Relaxed structures: I-42d AgInSe2(110) on C2/m Ga4GeO8(001)

1 cell of AgInSe2(110) on 3 of Ga4GeO8(001), with [1-11] along [1-30]; the film is strained by +4.1% and +3.4% in the plane and −3.6% along its normal. The learned potential PET-MAD placed the film on the substrate, for up to three pairs of terminations. DFT then relaxed up to 6 Å on each side of the interface, with the rest of the substrate held and the rest of the film rigid, and the same atoms of each slab alone.

The interface (11 Ag, 36 Ga, 9 Ge, 11 In, 72 O and 22 Se atoms), relaxed in r2SCAN+rVV10:
161
Lattice="4.5107 6.0915 0 -4.5107 6.0915 0 0 0 60.48" pbc="T T F"
O -3.005 7.392 7.613
O 0.003 7.392 7.613
O 3.01 7.392 7.613
O -1.503 4.704 8.318
O 1.504 4.704 8.318
O 0.001 10.795 8.318
Ga -3.006 5.843 8.525
Ga 0.001 5.843 8.525
Ga 3.008 5.843 8.525
Ga -1.503 2.783 8.638
Ga 1.504 2.783 8.638
Ga 0.001 8.874 8.638
O 0 2.647 9.699
O -1.503 8.739 9.699
O 1.504 8.739 9.699
O -3.008 6.479 10.371
O -0.001 6.479 10.371
O 3.007 6.479 10.371
Ge 0 1.395 11.119
Ge -1.504 7.487 11.119
Ge 1.503 7.487 11.119
O -1.504 2.438 11.728
O 1.503 2.438 11.728
O 0 8.529 11.728
O 0 0.586 12.78
O -1.504 6.678 12.78
O 1.504 6.678 12.78
Ga -1.504 3.35 13.286
Ga 1.504 3.35 13.286
Ga 0 9.441 13.286
O -3.007 4.364 13.465
O 0 4.364 13.465
O 3.007 4.364 13.465
Ga -3.007 6.259 13.897
Ga 0 6.259 13.897
Ga 3.007 6.259 13.897
O -1.504 2.085 14.671
O 1.504 2.085 14.671
O 0 8.177 14.671
O -1.504 6.044 15.255
O 1.504 6.044 15.255
O 0 12.135 15.255
Ga 0 1.87 16.029
Ga -1.504 7.962 16.029
Ga 1.504 7.962 16.029
O 0 3.765 16.461
O -1.504 9.857 16.461
O 1.504 9.857 16.461
Ga -1.504 4.779 16.64
Ga 1.504 4.779 16.64
Ga 0 10.871 16.64
O -3.007 7.543 17.146
O 0 7.543 17.146
O 3.007 7.543 17.146
O -1.504 5.65 18.266
O 1.504 5.65 18.266
O 0 11.741 18.266
Ge -3.007 6.771 18.807
Ge 0 6.771 18.807
Ge 3.007 6.771 18.807
O 0 1.8 19.348
O -1.504 7.892 19.348
O 1.504 7.892 19.348
O -3.007 5.998 20.467
O 0 5.998 20.467
O 3.007 5.998 20.467
Ga 0 2.67 20.974
Ga -1.504 8.762 20.974
Ga 1.504 8.762 20.974
O -1.504 3.685 21.152
O 1.504 3.685 21.152
O 0 9.776 21.152
Ga -1.504 5.58 21.585
Ga 1.504 5.58 21.585
Ga 0 11.671 21.585
O 0 1.406 22.359
O -1.504 7.498 22.359
O 1.504 7.498 22.359
O -3.007 5.365 22.942
O 0 5.364 22.942
O 3.007 5.364 22.942
Ga -3.007 7.283 23.717
Ga 0 7.283 23.717
Ga 3.007 7.283 23.717
O -1.504 3.086 24.149
O 1.504 3.086 24.149
O 0 9.178 24.149
Ga -3.007 4.1 24.327
Ga 0 4.1 24.327
Ga 3.007 4.1 24.327
O -1.504 6.907 24.85
O 0 0.814 24.852
O 1.507 6.896 24.854
O -3.007 4.985 25.921
O 0.006 4.995 25.915
O 3.005 5.004 25.919
Ge -1.497 6.092 26.479
Ge 1.51 6.078 26.512
Ge 4.504 6.098 26.494
O -3.014 7.11 27.137
O 0.029 7.142 27.118
O 3 7.164 27.149
O -1.469 5.064 28.032
O 1.506 5.061 28.098
O -0.036 11.166 28.057
Ga 0.028 7.986 28.798
O -1.505 8.941 28.806
Ga -2.99 7.884 28.882
Ga 3.015 8.005 28.852
O 0.045 2.893 29.022
Ga -2.999 4.881 29.045
O 1.506 9.077 29.118
Ga -0.024 4.821 29.161
Ga 3.016 4.822 29.183
O 0.138 6.572 29.947
O -3.004 6.442 29.979
O 2.925 6.614 29.997
In 1.476 6.207 31.575
Se -1.418 10.214 31.573
Se -0.973 4.617 31.671
Ag -3.76 5.478 32.022
In -0.83 2.88 33.559
Se -3.205 7.45 33.648
Se 1.432 7.602 33.694
Ag -0.907 8.8 33.83
Se -0.956 4.427 35.689
Ag 1.295 5.835 35.721
In -3.149 5.89 35.737
Se -0.881 10.584 35.763
Ag -0.914 2.812 37.811
Se -3.12 7.502 37.794
Se 1.298 7.499 37.813
In -0.911 8.953 37.806
Se -0.862 4.458 39.907
Ag -3.168 5.853 39.888
In 1.348 5.908 39.894
Se -0.956 10.544 39.886
In -0.911 2.862 41.984
Se -3.213 7.499 41.991
Se 1.391 7.502 41.972
Ag -0.914 8.903 41.989
Se -0.956 4.452 44.064
In -3.163 5.908 44.072
Ag 1.342 5.853 44.066
Se -0.863 10.549 44.085
Ag -0.914 2.812 46.167
Se -3.12 7.502 46.15
Se 1.298 7.499 46.169
In -0.911 8.953 46.162
Se -0.84 4.45 48.245
Se -0.945 10.594 48.22
Ag -3.125 5.874 48.3
In 1.332 5.942 48.265
In -0.827 2.811 50.314
Se -3.045 7.615 50.346
Se 1.403 7.575 50.316
Ag -0.791 9.297 50.534
In -3.19 5.446 51.748
Ag 1.687 5.402 51.779
Se -0.866 4.447 52.325
Se -0.686 10.513 52.843

The strained slab of I-42d AgInSe2(110) alone (11 Ag, 11 In and 22 Se atoms), relaxed in r2SCAN+rVV10:
44
Lattice="4.5107 6.0915 0 -4.5107 6.0915 0 0 0 35.84" pbc="T T F"
Se -1.114 10.502 7.071
Se -0.952 4.465 7.594
Ag -3.518 5.424 8.143
In 1.381 5.454 8.135
Ag -0.959 9.306 9.367
In -0.962 2.82 9.589
Se -3.196 7.58 9.608
Se 1.264 7.607 9.561
In -3.135 5.936 11.646
Ag 1.313 5.873 11.607
Se -0.964 4.441 11.666
Se -0.854 10.588 11.691
Se -3.106 7.5 13.734
In -0.897 8.951 13.746
Ag -0.901 2.81 13.751
Se 1.311 7.497 13.753
Se -0.849 4.456 15.847
Ag -3.155 5.851 15.828
In 1.362 5.907 15.834
Se -0.942 10.542 15.826
In -0.897 2.86 17.924
Se -3.199 7.497 17.931
Se 1.405 7.5 17.912
Ag -0.901 8.902 17.929
Se -0.942 4.451 20.004
In -3.149 5.907 20.012
Ag 1.356 5.851 20.006
Se -0.849 10.547 20.025
Ag -0.901 2.81 22.107
Se -3.106 7.5 22.09
Se 1.311 7.497 22.109
In -0.897 8.951 22.102
Se -0.826 4.449 24.184
Ag -3.112 5.873 24.24
In 1.346 5.94 24.205
Se -0.931 10.592 24.16
In -0.813 2.809 26.254
Se -3.031 7.613 26.286
Se 1.417 7.574 26.256
Ag -0.777 9.296 26.474
In -3.177 5.445 27.688
Ag 1.7 5.4 27.719
Se -0.853 4.445 28.264
Se -0.672 10.512 28.782
